Relaxed structures from a DFT study of these cases:
- solid Ga(tBu)3; molecular crystal, 8 formula units per primitive cell, hypothetical packing copied from the Al analogue, an ordered model of a disordered crystal
- gaseous Ga(tBu)3; 8 formula units per primitive cell, hypothetical packing copied from the Al analogue, an ordered model of a disordered crystal

They can include metastable forms, forms that only their symmetry keeps from distorting, and reference structures, such as a clean host or a free molecule. Many lattices were held, and may come from another functional.

The crystal (GaC12H27), relaxed in rev-vdW-DF2 with the lattice free:
{"group": "P2_1/c", "cell": {"a": 17.45, "b": 10.155, "c": 17.796, "beta": 120.57}, "sites": [["C", "4e", 0.0224, 0.0627, 0.7818], ["C", "4e", 0.0266, 0.6401, 0.9507], ["C", "4e", 0.0348, 0.1304, 0.0829], ["C", "4e", 0.0349, 0.2293, 0.3625], ["C", "4e", 0.0373, 0.2126, 0.7843], ["C", "4e", 0.0452, 0.7167, 0.4362], ["C", "4e", 0.1267, 0.6666, 0.52], ["C", "4e", 0.1297, 0.2374, 0.7969], ["C", "4e", 0.1921, 0.7361, 0.356], ["C", "4e", 0.1977, 0.7498, 0.2731], ["C", "4e", 0.23, 0.6379, 0.9106], ["C", "4e", 0.2338, 0.1514, 0.6341], ["C", "4e", 0.2492, 0.6182, 0.4086], ["C", "4e", 0.2766, 0.1443, 0.0848], ["C", "4e", 0.3065, 0.2162, 0.6226], ["C", "4e", 0.3188, 0.1332, 0.5576], ["C", "4e", 0.3468, 0.1065, 0.3252], ["C", "4e", 0.3771, 0.1568, 0.871], ["C", "4e", 0.3822, 0.7245, 0.187], ["C", "4e", 0.4127, 0.2213, 0.3475], ["C", "4e", 0.4714, 0.6798, 0.2647], ["C", "4e", 0.4718, 0.7105, 0.3491], ["C", "4e", 0.4816, 0.5297, 0.26], ["C", "4e", 0.4983, 0.6824, 0.0723], ["Ga", "4e", 0.0655, 0.7248, 0.3334], ["Ga", "4e", 0.4205, 0.2488, 0.7381], ["H", "4e", 0.0159, 0.6351, 0.007], ["H", "4e", 0.0223, 0.0256, 0.0884], ["H", "4e", 0.0298, 0.7419, 0.1418], ["H", "4e", 0.0306, 0.0152, 0.7306], ["H", "4e", 0.0337, 0.0992, 0.606], ["H", "4e", 0.0438, 0.5367, 0.7288], ["H", "4e", 0.0485, 0.1384, 0.0287], ["H", "4e", 0.0512, 0.1234, 0.3708], ["H", "4e", 0.073, 0.0199, 0.8461], ["H", "4e", 0.0829, 0.5736, 0.966], ["H", "4e", 0.0856, 0.2217, 0.9234], ["H", "4e", 0.0961, 0.1591, 0.143], ["H", "4e", 0.1134, 0.6692, 0.5747], ["H", "4e", 0.1384, 0.1884, 0.7465], ["H", "4e", 0.143, 0.5639, 0.5137], ["H", "4e", 0.1435, 0.1568, 0.296], ["H", "4e", 0.1604, 0.6642, 0.7334], ["H", "4e", 0.1712, 0.1433, 0.5701], ["H", "4e", 0.1728, 0.6615, 0.2312], ["H", "4e", 0.182, 0.1987, 0.861], ["H", "4e", 0.1865, 0.7272, 0.5399], ["H", "4e", 0.1929, 0.5487, 0.8752], ["H", "4e", 0.2128, 0.1492, 0.0217], ["H", "4e", 0.2184, 0.2081, 0.6775], ["H", "4e", 0.2257, 0.5253, 0.3717], ["H", "4e", 0.2302, 0.6417, 0.9726], ["H", "4e", 0.2508, 0.6052, 0.4708], ["H", "4e", 0.2524, 0.0506, 0.6608], ["H", "4e", 0.255, 0.1283, 0.4945], ["H", "4e", 0.2652, 0.0792, 0.128], ["H", "4e", 0.2681, 0.7362, 0.791], ["H", "4e", 0.2798, 0.1289, 0.2701], ["H", "4e", 0.3, 0.623, 0.9274], ["H", "4e", 0.3138, 0.1206, 0.8161], ["H", "4e", 0.3189, 0.6327, 0.4243], ["H", "4e", 0.325, 0.0957, 0.0714], ["H", "4e", 0.3266, 0.6723, 0.1877], ["H", "4e", 0.3378, 0.0309, 0.5803], ["H", "4e", 0.3396, 0.0841, 0.3823], ["H", "4e", 0.365, 0.1807, 0.9249], ["H", "4e", 0.369, 0.1737, 0.544], ["H", "4e", 0.3697, 0.0149, 0.3091], ["H", "4e", 0.3707, 0.6693, 0.6901], ["H", "4e", 0.3765, 0.7048, 0.1236], ["H", "4e", 0.4133, 0.6644, 0.3475], ["H", "4e", 0.4224, 0.0189, 0.7567], ["H", "4e", 0.4253, 0.0748, 0.8937], ["H", "4e", 0.4488, 0.7377, 0.551], ["H", "4e", 0.4585, 0.508, 0.6814], ["H", "4e", 0.4678, 0.6828, 0.8585], ["H", "4e", 0.4685, 0.1722, 0.0926], ["H", "4e", 0.4688, 0.5936, 0.0831], ["H", "4e", 0.4842, 0.0007, 0.7019], ["H", "4e", 0.4918, 0.1601, 0.4833]]}
